Relaxed structures: Pmn21 Cu2MgSiS4(110) on P63/mmc BaAgSb(10-12)

2 cells of Cu2MgSiS4(110) on 2 of BaAgSb(10-12), with [1-10] along [1-210]; the film is strained by +1.2% and −1.7% in the plane and +0.4% along its normal. The learned potential PET-MAD placed the film on the substrate, for up to three pairs of terminations. DFT then relaxed up to 6 Å on each side of the interface, with the rest of the substrate held and the rest of the film rigid, and the same atoms of each slab alone.

The interface (32 Ag, 32 Ba, 32 Cu, 16 Mg, 64 S, 32 Sb and 16 Si atoms), relaxed in r2SCAN+rVV10:
224
Lattice="9.6881 0 0 0 12.4575 0 0 0 57.6" pbc="T T F"
Sb 0.006 7.747 7.204
Sb 4.85 7.747 7.204
Ag 2.424 1.588 7.453
Ag 7.268 1.588 7.453
Ba 2.424 5.281 7.511
Ba 7.268 5.281 7.511
Ba 0.002 11.232 7.692
Ba 4.846 11.232 7.692
Sb 0.002 2.489 8.036
Sb 4.846 2.489 8.036
Ag 2.429 8.707 8.159
Ag 7.273 8.707 8.159
Ag 0.003 4.399 10.134
Ag 4.847 4.399 10.134
Sb 2.424 10.691 10.17
Sb 7.268 10.691 10.17
Ba 0.001 7.975 10.707
Ba 4.845 7.975 10.707
Ba 2.421 1.774 10.785
Ba 7.266 1.774 10.785
Sb 2.423 5.298 11.221
Sb 7.268 5.298 11.221
Ag 0.004 11.579 11.246
Ag 4.848 11.579 11.246
Sb 0 0.974 13.302
Sb 4.844 0.974 13.302
Ag 2.422 7.203 13.302
Ag 7.266 7.203 13.302
Ba 0 4.559 13.819
Ba 4.844 4.559 13.819
Ba 2.422 10.788 13.819
Ba 7.266 10.788 13.819
Ag 2.422 1.916 14.336
Ag 7.266 1.916 14.336
Sb 0 8.144 14.336
Sb 4.844 8.144 14.336
Sb 2.422 3.799 16.403
Sb 7.266 3.799 16.403
Ag 0 10.028 16.403
Ag 4.844 10.028 16.403
Ba 0 1.156 16.92
Ba 4.844 1.156 16.92
Ba 2.422 7.385 16.92
Ba 7.266 7.385 16.92
Ag 0 4.741 17.437
Ag 4.844 4.741 17.437
Sb 2.422 10.97 17.437
Sb 7.266 10.97 17.437
Ag 2.422 0.396 19.504
Ag 7.266 0.396 19.504
Sb 0 6.625 19.504
Sb 4.844 6.625 19.504
Ba 2.422 3.981 20.021
Ba 7.266 3.981 20.021
Ba 0 10.21 20.021
Ba 4.844 10.21 20.021
Sb 0 1.338 20.538
Sb 4.844 1.338 20.538
Ag 2.422 7.566 20.538
Ag 7.266 7.566 20.538
Ag 0 3.221 22.605
Ag 4.844 3.221 22.605
Sb 2.422 9.45 22.605
Sb 7.266 9.45 22.605
Ba 2.422 0.578 23.122
Ba 7.266 0.578 23.122
Ba 0 6.807 23.122
Ba 4.844 6.807 23.122
Sb 2.422 4.163 23.639
Sb 7.266 4.163 23.639
Ag 0 10.392 23.639
Ag 4.844 10.392 23.639
Ag 2.407 5.981 25.739
Ag 7.241 6.032 25.668
Sb 0.003 12.299 25.731
Sb 4.849 12.29 25.782
Ba 7.252 9.564 26.03
Ba 0.004 3.353 26.171
Ba 4.827 3.369 26.209
Ba 2.414 9.623 26.297
Sb 0.022 6.908 26.743
Sb 4.772 6.947 26.744
Ag 2.416 0.717 26.819
Ag 7.29 0.506 27.021
Sb 7.258 2.834 28.738
Ag 0.058 8.918 28.701
Sb 2.433 2.743 28.788
Ag 4.774 8.878 28.816
Ba 7.225 6.383 29.02
Sb 7.299 10.101 29.209
Ba 2.307 6.323 29.626
Ba 4.76 12.32 29.614
Ba 0.159 12.378 29.627
Ag 0.021 3.405 29.714
Ag 4.812 3.327 29.828
Sb 2.37 9.778 29.951
Mg 7.519 3.112 31.648
Mg 7.638 9.517 31.84
S 7.752 0.689 31.881
S 7.806 7.044 31.894
S 5.332 4.068 32.268
S 5.363 10.222 32.315
Cu 1.525 9.322 32.394
Cu 5.899 6.185 32.621
S 1.372 7.002 32.831
Cu 5.907 12.311 32.773
S 1.317 0.778 32.862
Cu 1.178 2.922 33.339
S 9.021 4.139 33.326
Si 9.108 0.044 33.421
Si 9.162 6.309 33.373
S 9.267 10.354 33.423
S 4.61 1.083 34.051
S 4.67 7.302 34.081
Si 4.719 3.229 34.156
Si 4.727 9.466 34.174
S 2.731 10.136 34.407
S 2.763 4.003 34.499
Cu 2.666 6.299 34.58
Cu 2.647 12.414 34.564
S 8.404 0.825 35.294
Cu 8.281 3.112 35.253
S 8.463 7.064 35.258
Cu 8.282 9.351 35.252
Mg 6.106 0.055 35.749
S 6.094 3.828 35.674
Mg 6.166 6.306 35.748
S 6.109 10.048 35.702
Mg 2.038 9.406 36.638
S 2.095 0.698 36.694
Mg 2.034 3.149 36.689
S 2.088 6.946 36.713
Cu 9.621 0 37.037
Cu 9.621 6.229 37.037
S 9.45 3.956 37.088
S 9.45 10.185 37.088
Cu 5.389 3.121 37.752
Cu 5.389 9.35 37.752
S 5.352 0.841 37.93
S 5.352 7.07 37.93
Si 3.393 0.069 38.278
Si 3.393 6.297 38.278
S 3.45 4.158 38.369
S 3.45 10.387 38.369
S 8.756 1.036 38.893
S 8.756 7.265 38.893
Si 8.822 3.175 38.979
Si 8.822 9.403 38.979
S 6.862 3.959 39.321
S 6.862 10.188 39.321
Cu 6.8 0.013 39.52
Cu 6.8 6.242 39.52
S 2.761 0.848 40.168
Cu 2.565 3.135 40.218
S 2.761 7.077 40.168
Cu 2.565 9.363 40.218
S 0.425 3.827 40.549
S 0.425 10.055 40.549
Mg 0.481 0.059 40.605
Mg 0.481 6.288 40.605
Mg 6.114 3.187 41.529
Mg 6.114 9.415 41.529
S 6.15 0.73 41.605
S 6.15 6.959 41.605
Cu 4 0 41.92
Cu 4 6.229 41.92
S 3.829 3.956 41.972
S 3.829 10.185 41.972
Cu 9.456 3.121 42.635
Cu 9.456 9.35 42.635
S 9.419 0.841 42.813
S 9.419 7.07 42.813
Si 7.46 0.069 43.161
Si 7.46 6.297 43.161
S 7.517 4.158 43.252
S 7.517 10.387 43.252
S 3.135 1.036 43.776
S 3.135 7.265 43.776
Si 3.201 3.175 43.862
Si 3.201 9.403 43.862
S 1.241 3.959 44.204
S 1.241 10.188 44.204
Cu 1.179 0.013 44.404
Cu 1.179 6.242 44.404
S 6.828 0.848 45.052
Cu 6.632 3.135 45.101
S 6.828 7.077 45.052
Cu 6.632 9.363 45.101
Mg 4.561 0.041 45.431
S 4.5 3.834 45.419
Mg 4.561 6.27 45.431
S 4.5 10.063 45.419
Mg 0.445 3.178 46.395
Mg 0.445 9.406 46.395
S 0.46 0.708 46.458
S 0.46 6.937 46.458
S 7.846 3.929 46.924
Cu 7.994 6.221 46.9
S 7.846 10.157 46.924
Cu 7.994 12.449 46.9
Cu 3.944 3.216 47.531
Cu 3.944 9.445 47.531
S 3.766 0.911 47.56
S 3.766 7.14 47.56
Si 1.851 0.104 47.99
Si 1.851 6.333 47.99
S 1.91 4.182 48.087
S 1.91 10.41 48.087
Cu 5.284 5.926 48.623
Cu 5.284 12.155 48.623
S 7.089 1.004 48.773
Si 7.144 3.167 48.847
S 7.089 7.233 48.773
Si 7.144 9.395 48.847
S 5.215 3.845 49.288
S 5.215 10.074 49.288
Cu 0.646 2.983 49.48
Cu 0.646 9.212 49.48
Mg 8.888 5.944 49.666
Mg 8.888 12.172 49.666
S 1.288 0.871 49.886
S 1.288 7.099 49.886
S 8.456 3.725 50.436
S 8.456 9.953 50.436

The strained slab of Pmn21 Cu2MgSiS4(110) alone (32 Cu, 16 Mg, 64 S and 16 Si atoms), relaxed in r2SCAN+rVV10:
128
Lattice="9.6881 0 0 0 12.4575 0 0 0 32" pbc="T T F"
S 7.826 0.618 6.625
S 7.826 6.847 6.625
S 5.301 3.98 7.167
S 5.301 10.209 7.167
Mg 7.387 2.839 7.375
Mg 7.387 9.069 7.374
Cu 5.926 6.102 7.548
Cu 5.926 12.332 7.549
S 1.37 0.742 7.816
S 1.369 6.971 7.816
Si 9.122 0.072 8.236
Si 9.121 6.301 8.236
S 9.151 4.133 8.313
S 9.152 10.362 8.313
Cu 1.264 2.841 8.421
Cu 1.264 9.07 8.421
S 4.683 1.065 8.962
S 4.683 7.293 8.961
Si 4.737 3.22 9.068
Si 4.738 9.449 9.068
Cu 2.68 0.072 9.541
S 2.814 4.013 9.492
Cu 2.68 6.302 9.54
S 2.814 10.242 9.492
S 8.411 0.817 10.156
Cu 8.293 3.097 10.188
S 8.411 7.045 10.156
Cu 8.293 9.325 10.188
S 6.115 3.813 10.607
S 6.116 10.041 10.607
Mg 6.126 0.057 10.667
Mg 6.126 6.286 10.666
Mg 2.035 3.155 11.635
Mg 2.035 9.383 11.635
S 2.087 0.717 11.651
S 2.087 6.946 11.651
Cu 9.623 0.009 11.967
S 9.452 3.965 12.019
Cu 9.623 6.238 11.967
S 9.452 10.193 12.019
Cu 5.391 3.129 12.682
Cu 5.391 9.358 12.682
S 5.354 0.85 12.86
S 5.354 7.079 12.86
Si 3.394 0.077 13.209
Si 3.394 6.306 13.209
S 3.451 4.167 13.299
S 3.451 10.395 13.299
S 8.758 1.045 13.823
S 8.758 7.274 13.823
Si 8.823 3.183 13.909
Si 8.823 9.412 13.909
S 6.864 3.968 14.252
S 6.864 10.197 14.252
Cu 6.802 0.022 14.451
Cu 6.802 6.251 14.451
S 2.762 0.857 15.099
Cu 2.567 3.143 15.148
S 2.762 7.086 15.099
Cu 2.567 9.372 15.148
Mg 0.482 0.068 15.536
S 0.427 3.835 15.479
Mg 0.482 6.297 15.536
S 0.427 10.064 15.479
S 6.151 0.739 16.535
Mg 6.115 3.195 16.459
S 6.151 6.968 16.535
Mg 6.115 9.424 16.459
Cu 4.002 0.009 16.851
S 3.831 3.965 16.902
Cu 4.002 6.238 16.851
S 3.831 10.193 16.902
Cu 9.458 3.129 17.566
Cu 9.458 9.358 17.566
S 9.421 0.85 17.744
S 9.421 7.079 17.744
Si 7.461 0.077 18.092
Si 7.461 6.306 18.092
S 7.518 4.167 18.183
S 7.518 10.395 18.183
S 3.137 1.045 18.707
S 3.137 7.274 18.707
Si 3.202 3.183 18.793
Si 3.202 9.412 18.793
S 1.242 3.968 19.135
S 1.242 10.197 19.135
Cu 1.181 0.022 19.334
Cu 1.181 6.251 19.334
S 6.829 0.857 19.982
Cu 6.634 3.143 20.032
S 6.829 7.086 19.982
Cu 6.634 9.372 20.032
S 4.502 3.843 20.35
S 4.502 10.072 20.35
Mg 4.562 0.05 20.362
Mg 4.562 6.279 20.362
Mg 0.446 3.186 21.326
Mg 0.446 9.415 21.326
S 0.461 0.717 21.389
S 0.461 6.946 21.389
Cu 7.996 0 21.83
Cu 7.996 6.229 21.83
S 7.848 3.937 21.854
S 7.848 10.166 21.854
S 3.767 0.92 22.491
Cu 3.945 3.225 22.461
S 3.767 7.148 22.491
Cu 3.945 9.453 22.461
Si 1.852 0.113 22.92
Si 1.852 6.341 22.92
S 1.911 4.19 23.017
S 1.911 10.419 23.017
Cu 5.285 5.935 23.554
Cu 5.285 12.163 23.554
S 7.09 1.013 23.704
S 7.09 7.242 23.704
Si 7.145 3.175 23.777
Si 7.145 9.404 23.777
S 5.216 3.854 24.218
S 5.216 10.083 24.218
Cu 0.647 2.991 24.411
Cu 0.647 9.22 24.411
Mg 8.89 5.952 24.597
Mg 8.89 12.181 24.597
S 1.29 0.879 24.816
S 1.29 7.108 24.816
S 8.457 3.733 25.367
S 8.457 9.962 25.367
